Relaxed point defects in BiWKBaO6 (R3)

Each is one defect in a periodic cell, named by the atoms that it adds and removes. Nearby atoms may have rearranged, and its site needn't be the most stable one. Unless it was free, the lattice is the bulk crystal's, which may come from another functional.

N in place of one O atom (Ba6Bi6K6NO35W6, charge -1), loosely relaxed in r2SCAN:
60
Lattice="0 3.4699 9.778 0 10.4098 0 -9.0152 5.2049 0" pbc="T T T"
Bi -3.016 5.165 0.007
Bi -6.024 10.387 0.017
Bi -0.015 10.413 0.023
Ba -5.958 6.926 1.229
Ba -3.015 12.147 1.242
O -4.741 4.359 1.319
Ba -0.025 6.832 1.291
O -4.468 9.246 1.313
O -1.759 9.621 1.327
O -1.435 4.117 1.361
N -8.86 7.028 1.418
O -2.82 7.105 1.401
O -7.702 9.566 1.381
O -7.469 14.399 1.358
O -5.771 12.269 1.466
W -8.997 8.524 2.387
W -3.005 8.678 2.452
W -6.017 13.858 2.47
O -6.158 5.125 3.474
O -0.116 5.198 3.549
O -3.17 10.342 3.48
O -4.27 7.86 3.625
O -1.583 8.083 3.596
O -1.316 2.688 3.682
K -2.97 5.188 3.669
O -7.605 8.069 3.692
K -6.045 10.375 3.683
O -7.253 13.013 3.66
O -4.574 13.313 3.658
K -9.014 15.567 3.726
Bi -6.062 6.893 4.897
Bi -0.005 6.859 4.877
Bi -2.996 12.113 4.882
Ba -0.007 3.443 6.051
Ba -3.022 8.627 6.105
O -1.464 10.867 6.144
Ba -6.021 13.851 6.115
O -4.455 5.734 6.24
O -1.747 6.081 6.232
O -4.757 11.289 6.209
O -7.7 16.49 6.174
O -7.48 10.94 6.26
O -8.711 14.043 6.336
O -5.822 8.79 6.375
O -2.791 13.986 6.402
W -3.007 5.183 7.366
W -6.007 10.396 7.362
W -0.016 10.395 7.351
O -0.174 12.099 8.18
O -3.181 6.876 8.368
O -6.129 12.087 8.365
O -1.285 9.561 8.507
O -4.569 9.834 8.534
K -9 12.157 8.541
O -1.59 4.674 8.59
K -6.039 6.935 8.577
O -7.251 9.617 8.611
K -2.998 12.139 8.582
O -4.282 14.784 8.569
O -7.63 15.071 8.584

N in place of one O atom (Ba6Bi6K6NO35W6, charge +1), loosely relaxed in r2SCAN:
60
Lattice="0 3.4699 9.778 0 10.4098 0 -9.0152 5.2049 0" pbc="T T T"
Bi -8.913 5.161 0.03
Bi -6.06 10.474 0.187
Ba -0.089 6.93 1.203
Ba -6.033 7.081 1.211
Ba -2.765 12.049 1.186
O -3.018 7.149 1.305
O -7.672 9.456 1.278
O -1.705 9.524 1.34
O -7.495 14.428 1.317
O -1.376 4.173 1.373
O -4.887 4.619 1.391
O -8.955 7.073 1.393
O -4.441 9.462 1.431
O -6.374 12.119 1.603
W -5.919 13.876 2.351
W -9.014 8.674 2.492
W -2.996 8.659 2.469
O -4.42 12.99 3.095
O -7.555 7.95 3.527
O -1.597 7.864 3.521
O -1.266 2.622 3.649
O -4.329 7.841 3.608
O -9.01 10.242 3.572
O -2.974 10.217 3.623
K -2.953 5.2 3.682
K -6 10.355 3.744
K -0.047 10.409 3.695
N -6.324 14.931 3.884
O -7.117 13.617 3.998
Bi -6.001 6.955 4.937
Bi -3.026 12.138 4.873
Bi -0.021 6.951 4.972
Ba -0.023 3.47 6.134
O -1.626 6.077 6.057
Ba -2.998 8.657 6.094
O -4.824 11.265 6.132
O -6.019 8.75 6.196
O -2.99 14.109 6.211
O -7.77 16.465 6.244
O -4.387 5.998 6.284
O -0.125 8.803 6.325
O -1.484 11.139 6.254
O -7.519 11.026 6.376
Ba -5.943 13.917 6.403
W -0.034 10.426 7.346
W -2.962 5.233 7.359
W -6.01 10.404 7.362
O -1.495 4.51 8.31
O -2.858 6.873 8.346
O -4.489 9.626 8.269
O -7.659 14.868 8.427
K -5.992 6.945 8.503
O -6 11.902 8.499
O -0.115 11.97 8.471
O -7.168 9.465 8.584
O -1.373 9.633 8.584
K -9.009 12.162 8.6
K -2.986 12.166 8.58
O -4.199 14.922 8.562
Bi -2.977 8.712 9.718

N in place of one O atom (Ba6Bi6K6NO35W6, charge +3), loosely relaxed in r2SCAN:
60
Lattice="0 3.4699 9.778 0 10.4098 0 -9.0152 5.2049 0" pbc="T T T"
Bi -0.019 10.413 0.094
O -8.212 9.777 0.931
Ba -5.746 6.828 1.136
Ba -3.341 11.937 1.145
Ba -9 12.378 1.199
O -4.698 4.263 1.327
O -1.666 9.438 1.293
O -6.103 12.327 1.34
O -2.958 7.005 1.418
O -7.455 14.705 1.399
O -1.404 3.211 1.51
O -4.39 9.333 1.457
N -0.868 2.102 2.411
W -8.727 8.943 2.45
W -3.001 8.647 2.492
W -5.999 13.899 2.462
O -7.218 8.139 2.962
O -1.448 7.895 3.518
O -4.671 13.062 3.536
O -6.006 5.023 3.604
O -2.953 10.154 3.624
O -9.002 10.35 3.566
O -7.387 13.111 3.621
O -1.055 2.652 3.712
K -3.032 5.195 3.717
O -4.176 7.767 3.716
K -5.864 10.509 3.759
K -8.972 15.53 3.758
Bi -5.928 6.941 4.937
Bi -9.011 12.279 4.857
Bi -3.054 12.123 4.989
Ba -5.957 13.915 6.078
O -4.538 5.907 6.191
O -1.798 6.022 6.191
Ba -3.009 8.699 6.154
O -0.006 8.99 6.232
O -3.095 14.035 6.188
Ba -0.056 3.495 6.311
O -5.725 8.801 6.326
O -7.293 11.033 6.257
O -4.57 11.238 6.274
O -7.762 16.645 6.286
O -1.411 11.31 6.4
W -3.033 5.213 7.324
W -9.013 15.685 7.344
W -5.993 10.382 7.358
O -1.701 4.421 8.389
O -3.164 6.746 8.407
K -0.067 6.945 8.379
O -4.459 14.755 8.447
O -7.537 14.958 8.364
O -7.228 9.542 8.495
O -5.94 11.916 8.498
K -6.008 6.979 8.572
O -4.396 9.6 8.569
O -1.248 9.706 8.569
K -3.021 12.136 8.608
O -9.001 17.388 8.618
Bi -6.092 13.914 9.664
Bi -2.941 8.678 9.776

N in place of one O atom (Ba6Bi6K6NO35W6, atomic moments summing to 1 μB), loosely relaxed in r2SCAN:
60
Lattice="0 3.4699 9.778 0 10.4098 0 -9.0152 5.2049 0" pbc="T T T"
Bi -2.986 5.168 0.012
Bi -6.022 10.384 0.018
Bi -0.009 10.406 0.015
Ba -5.966 6.918 1.205
Ba -3.014 12.137 1.225
O -4.74 4.35 1.334
Ba -0.004 6.866 1.276
O -4.429 9.268 1.313
O -1.704 9.58 1.325
O -7.475 14.442 1.329
O -1.423 4.153 1.38
N -8.891 7.023 1.402
O -2.812 7.1 1.413
O -7.693 9.565 1.394
O -5.826 12.282 1.452
W -8.997 8.523 2.377
W -3 8.675 2.456
W -6.019 13.874 2.463
O -6.179 5.135 3.467
O -3.116 10.333 3.481
O -0.093 5.162 3.604
O -4.291 7.866 3.613
O -1.59 8.054 3.633
O -1.314 2.701 3.671
K -2.962 5.193 3.68
O -7.611 8.054 3.687
K -6.041 10.397 3.685
K -0.012 10.369 3.702
O -7.314 13.049 3.65
O -4.629 13.302 3.671
Bi -6.044 6.911 4.876
Bi -0.004 6.884 4.895
Bi -2.99 12.127 4.882
Ba -3.014 8.64 6.118
Ba -9.005 8.698 6.078
Ba -6.03 13.854 6.132
O -4.409 5.767 6.224
O -1.692 6.093 6.243
O -7.469 11.035 6.244
O -1.44 10.954 6.181
O -4.744 11.28 6.224
O -7.723 16.447 6.194
O -5.881 8.813 6.334
O -8.854 13.979 6.305
O -2.769 13.998 6.371
W -0.007 10.397 7.342
W -3 5.183 7.355
W -6.007 10.403 7.358
O -0.147 12.029 8.345
O -3.126 6.846 8.396
O -6.135 12.062 8.393
O -1.302 9.561 8.494
O -4.607 9.802 8.527
K -9.007 12.141 8.546
O -4.278 14.785 8.533
O -7.619 14.983 8.511
O -1.584 4.615 8.588
K -6.02 6.926 8.579
O -7.304 9.599 8.555
K -2.999 12.135 8.583

N in place of one O atom (Ba6Bi6K6NO35W6, charge +2, atomic moments summing to 0.7 μB), loosely relaxed in r2SCAN:
60
Lattice="0 3.4699 9.778 0 10.4098 0 -9.0152 5.2049 0" pbc="T T T"
Bi -3.085 5.259 0.003
Bi -5.913 10.403 0.163
O -7.295 13.758 0.784
Ba -5.991 7.057 1.204
Ba -2.725 12.105 1.152
O -4.92 4.465 1.33
Ba -0.197 6.795 1.252
O -2.956 7.035 1.348
O -4.432 9.317 1.281
O -1.291 4.182 1.375
O -8.866 7.085 1.411
O -7.58 9.5 1.437
O -1.702 9.457 1.374
O -5.218 12.148 1.975
W -6.136 13.714 2.17
W -8.974 8.65 2.479
W -3.002 8.665 2.483
O -7.459 13.093 3.36
O -4.439 7.785 3.507
O -1.288 2.628 3.604
N -6.02 4.803 3.647
O -1.704 7.844 3.593
O -7.555 7.857 3.629
O -3.122 10.15 3.592
O -8.989 10.201 3.647
K -2.855 5.291 3.695
K -0.089 10.431 3.749
K -6.037 10.333 3.785
O -5.074 14.28 3.986
Bi -5.995 6.997 4.895
Bi -9.011 12.137 4.923
Bi -3.009 12.217 4.948
Ba -0.007 3.473 6.096
Ba -2.956 8.733 6.12
O -1.589 11.161 6.051
O -4.3 5.815 6.25
O -0.124 8.898 6.207
O -5.898 8.954 6.249
O -7.809 16.449 6.213
O -1.576 5.983 6.256
O -7.351 11.283 6.314
O -2.746 13.947 6.308
O -4.662 11.364 6.363
Ba -6.096 13.903 6.427
W -2.961 5.174 7.346
W -0.062 10.434 7.348
W -6.001 10.471 7.375
K -5.909 6.985 8.346
O -0.27 12.09 8.28
O -7.363 9.617 8.445
O -1.526 9.676 8.409
O -2.974 6.683 8.471
O -4.653 9.721 8.537
O -4.25 14.705 8.475
O -7.813 14.912 8.459
O -1.481 4.435 8.564
K -0.015 6.935 8.604
O -6.078 12.074 8.608
K -3.013 12.145 8.585
Bi -8.979 19.022 9.681
